Relaxed surfaces of Zr5TaC6 (C2/m)

Miller indices refer to the conventional cell with roughly a = 5.7 Å, b = 9.9 Å, c = 5.7 Å, beta = 109.5°. A slab's termination, or an adsorbate's site, needn't be the most stable one. Unless it was free, the lattice is the bulk crystal's, which may come from another functional.

A (111) slab (18 C, 3 Ta and 15 Zr atoms), relaxed in RPBE:
36
Lattice="5.7405 0 0 1.9131 8.5582 0 0 0 23.4791" pbc="T T F"
Zr 2.044 0.892 7.646
C 1.101 3.063 7.607
Zr 5.861 5.21 7.68
C 5.002 7.369 7.651
C 3.786 1.62 8.618
C 1.828 6.023 8.625
Zr 2.825 3.823 8.689
Ta 6.579 8.086 8.797
C 0.915 0.41 9.511
Zr 5.713 2.541 9.545
C 4.778 4.703 9.587
Zr 3.767 6.832 9.567
Zr 2.867 1.3 10.749
C 1.982 3.452 10.715
C 5.759 7.713 10.672
Zr 6.704 5.548 10.753
Zr 0 0 11.74
C 4.757 2.186 11.739
Ta 3.827 4.279 11.74
C 2.896 6.372 11.74
Zr 0.95 3.01 12.726
Zr 4.787 7.258 12.73
C 1.895 0.845 12.807
C 5.672 5.107 12.764
Zr 3.886 1.726 13.912
C 2.876 3.855 13.892
Zr 1.941 6.017 13.934
C 6.738 8.149 13.968
Ta 1.075 0.472 14.682
Zr 4.828 4.736 14.79
C 5.825 2.535 14.854
C 3.867 6.939 14.861
C 2.652 1.19 15.828
Zr 1.793 3.349 15.799
Zr 5.61 7.667 15.833
C 6.552 5.495 15.872

A (111) slab with OH added as an adsorbate (18 C, 1 H, 1 O, 3 Ta and 15 Zr atoms), relaxed in RPBE with the first 20 atoms held:
38
Lattice="5.7405 0 0 1.9131 8.5582 0 0 0 23.4791" pbc="T T F"
Zr 2.044 0.892 6.396
C 1.101 3.063 6.357
Zr 5.861 5.21 6.43
C 5.002 7.369 6.401
C 3.786 1.62 7.368
Zr 2.825 3.823 7.439
C 1.828 6.023 7.375
Ta 6.579 8.086 7.547
C 0.915 0.41 8.261
Zr 5.713 2.541 8.295
C 4.778 4.703 8.337
Zr 3.767 6.832 8.317
C 5.759 7.713 9.422
Zr 2.867 1.3 9.499
C 1.982 3.452 9.465
Zr 6.704 5.548 9.503
Zr 0 0 10.49
C 4.757 2.186 10.489
Ta 3.827 4.279 10.49
C 2.896 6.372 10.49
C 1.891 0.85 11.546
Zr 0.936 3.023 11.496
C 5.661 5.099 11.498
Zr 4.778 7.234 11.489
Zr 3.896 1.72 12.635
C 2.89 3.859 12.598
Zr 1.92 6.021 12.666
C 6.732 8.147 12.684
Ta 1.071 0.499 13.426
C 5.826 2.527 13.602
C 3.863 6.958 13.613
Zr 4.803 4.683 13.727
C 2.68 1.201 14.526
Zr 1.936 3.369 14.575
C 6.582 5.579 14.581
Zr 5.62 7.683 14.559
O 3.593 4.309 15.636
H 3.354 5.188 15.974

A (111) slab with OH added as an adsorbate (18 C, 1 H, 1 O, 3 Ta and 15 Zr atoms), relaxed in RPBE with the first 20 atoms held:
38
Lattice="5.7405 0 0 1.9131 8.5582 0 0 0 23.4791" pbc="T T F"
Zr 2.044 0.892 6.396
C 1.101 3.063 6.357
Zr 5.861 5.21 6.43
C 5.002 7.369 6.401
C 3.786 1.62 7.368
Zr 2.825 3.823 7.439
C 1.828 6.023 7.375
Ta 6.579 8.086 7.547
C 0.915 0.41 8.261
Zr 5.713 2.541 8.295
C 4.778 4.703 8.337
Zr 3.767 6.832 8.317
C 5.759 7.713 9.422
Zr 2.867 1.3 9.499
C 1.982 3.452 9.465
Zr 6.704 5.548 9.503
Zr 0 0 10.49
C 4.757 2.186 10.489
Ta 3.827 4.279 10.49
C 2.896 6.372 10.49
C 1.879 0.834 11.546
Zr 0.943 2.985 11.485
C 5.667 5.111 11.507
Zr 4.771 7.279 11.502
Zr 3.863 1.736 12.639
C 2.88 3.853 12.616
Zr 1.949 6 12.644
C 6.731 8.146 12.645
Zr 4.829 4.776 13.546
Ta 1.049 0.419 13.586
C 5.822 2.555 13.601
C 3.873 6.931 13.614
C 2.71 1.217 14.533
Zr 1.794 3.357 14.532
C 6.6 5.479 14.582
Zr 5.769 7.744 14.59
O 7.621 8.467 15.52
H 2.419 7.752 15.897

A (111) slab with OH added as an adsorbate (18 C, 1 H, 1 O, 3 Ta and 15 Zr atoms), relaxed in RPBE with the first 20 atoms held:
38
Lattice="5.7405 0 0 1.9131 8.5582 0 0 0 23.4791" pbc="T T F"
Zr 2.044 0.892 6.396
C 1.101 3.063 6.357
Zr 5.861 5.21 6.43
C 5.002 7.369 6.401
C 3.786 1.62 7.368
Zr 2.825 3.823 7.439
C 1.828 6.023 7.375
Ta 6.579 8.086 7.547
C 0.915 0.41 8.261
Zr 5.713 2.541 8.295
C 4.778 4.703 8.337
Zr 3.767 6.832 8.317
C 5.759 7.713 9.422
Zr 2.867 1.3 9.499
C 1.982 3.452 9.465
Zr 6.704 5.548 9.503
Zr 0 0 10.49
C 4.757 2.186 10.489
Ta 3.827 4.279 10.49
C 2.896 6.372 10.49
Zr 0.935 3.022 11.495
C 5.66 5.097 11.495
Zr 4.778 7.238 11.489
C 1.891 0.852 11.551
Zr 3.896 1.711 12.639
C 2.891 3.862 12.598
Zr 1.923 6.023 12.662
C 6.731 8.143 12.689
Ta 1.07 0.511 13.435
C 5.833 2.514 13.603
C 3.865 6.948 13.608
Zr 4.797 4.687 13.715
C 2.689 1.176 14.538
Zr 1.928 3.407 14.568
C 6.599 5.531 14.569
Zr 5.609 7.674 14.565
O 3.697 4.099 15.64
H 4.229 3.409 16.066
